Relaxed structures: V6PdSb

In V6PdSb, one Pd atom in 4 was replaced by Ag, Pt or Au. All runs used one cell of 32 atoms, in which the atoms and the lattice relaxed.

V6PdSb (Pm-3), spin-polarized, relaxed in PBEsol:
{"group": "Pm-3", "cell": {"a": 4.82}, "sites": [["Pd", "1a", 0, 0, 0], ["Sb", "1b", 0.5, 0.5, 0.5], ["V", "6g", 0, 0.2429, 0.5]]}

Ag substituting for Pd in V6PdSb (Pm-3), 1 in 4, spin-polarized, relaxed in PBEsol:
{"group": "Im-3", "cell": {"a": 9.653}, "sites": [["Ag", "2a", 0, 0, 0], ["Pd", "6b", 0, 0, 0.5], ["Sb", "8c", 0.25, 0.25, 0.25], ["V", "24g", 0, 0.1228, 0.2522], ["V", "24g", 0, 0.379, 0.2512]]}

Pt substituting for Pd in V6PdSb (Pm-3), 1 in 4, spin-polarized, relaxed in PBEsol:
{"group": "Im-3", "cell": {"a": 9.64}, "sites": [["Pd", "6b", 0, 0, 0.5], ["Pt", "2a", 0, 0, 0], ["Sb", "8c", 0.25, 0.25, 0.25], ["V", "24g", 0, 0.1214, 0.2496], ["V", "24g", 0, 0.3787, 0.2493]]}

Au substituting for Pd in V6PdSb (Pm-3), 1 in 4, spin-polarized, relaxed in PBEsol:
{"group": "Im-3", "cell": {"a": 9.653}, "sites": [["Au", "2a", 0, 0, 0], ["Pd", "6b", 0, 0, 0.5], ["Sb", "8c", 0.25, 0.25, 0.25], ["V", "24g", 0, 0.1222, 0.2524], ["V", "24g", 0, 0.3789, 0.2504]]}
